Relaxed crystal structures

Li3SbS4 (P-43m), relaxed in HSE06:
{"group": "P-43m", "cell": {"a": 5.573}, "sites": [["Li", "3c", 0, 0.5, 0.5], ["Sb", "1a", 0, 0, 0], ["S", "4e", 0.2429, 0.2429, 0.2429]]}

Li3SbS4 (P-43m), relaxed in HSE06:
{"group": "P-43m", "cell": {"a": 6.148}, "sites": [["Li", "3d", 0.5, 0, 0], ["Sb", "1a", 0, 0, 0], ["S", "4e", 0.2179, 0.2179, 0.2179]]}

Li3SbSe4 (P-43m), relaxed in HSE06:
{"group": "P-43m", "cell": {"a": 6.38}, "sites": [["Li", "3d", 0.5, 0, 0], ["Sb", "1a", 0, 0, 0], ["Se", "4e", 0.2231, 0.2231, 0.2231]]}

Li3SbS4 (I-43m), relaxed in HSE06:
{"group": "I-43m", "cell": {"a": 6.836}, "sites": [["Li", "6b", 0, 0.5, 0.5], ["Sb", "2a", 0, 0, 0], ["S", "8c", 0.196, 0.196, 0.196]]}

Li3SbSe4 (I-42m), relaxed in HSE06:
{"group": "I-42m", "cell": {"a": 5.97, "c": 11.381}, "sites": [["Sb", "2a", 0, 0, 0], ["Li", "2b", 0, 0, 0.5], ["Li", "4d", 0, 0.5, 0.25], ["Se", "8i", 0.2396, 0.2396, 0.1275]]}

Li3SbSe4 (P-43m), relaxed in HSE06:
{"group": "P-43m", "cell": {"a": 5.866}, "sites": [["Li", "3c", 0, 0.5, 0.5], ["Sb", "1a", 0, 0, 0], ["Se", "4e", 0.2455, 0.2455, 0.2455]]}

Li3SbSe4 (P-42m), relaxed in HSE06:
{"group": "P-42m", "cell": {"a": 6.029, "c": 5.927}, "sites": [["Sb", "1a", 0, 0, 0], ["Li", "1c", 0, 0, 0.5], ["Li", "2f", 0.5, 0, 0.5], ["Se", "4n", 0.2386, 0.2386, 0.242]]}
